Relaxed crystal structures

HgSeS2 (C2), relaxed in r2SCAN+rVV10:
{"group": "C2", "cell": {"a": 7.403, "b": 4.11, "c": 6.87, "beta": 112.1}, "sites": [["Se", "2a", 0, 0, 0], ["Hg", "2b", 0, 0.6521, 0.5], ["S", "4c", 0.1686, 0.6688, 0.2621]]}

HgSeS2 (P-421m), relaxed in r2SCAN+rVV10:
{"group": "P-42_1m", "cell": {"a": 5.535, "c": 7.671}, "sites": [["Hg", "2a", 0, 0, 0], ["Se", "2c", 0, 0.5, 0.3737], ["S", "4e", 0.2335, 0.7335, 0.2121]]}
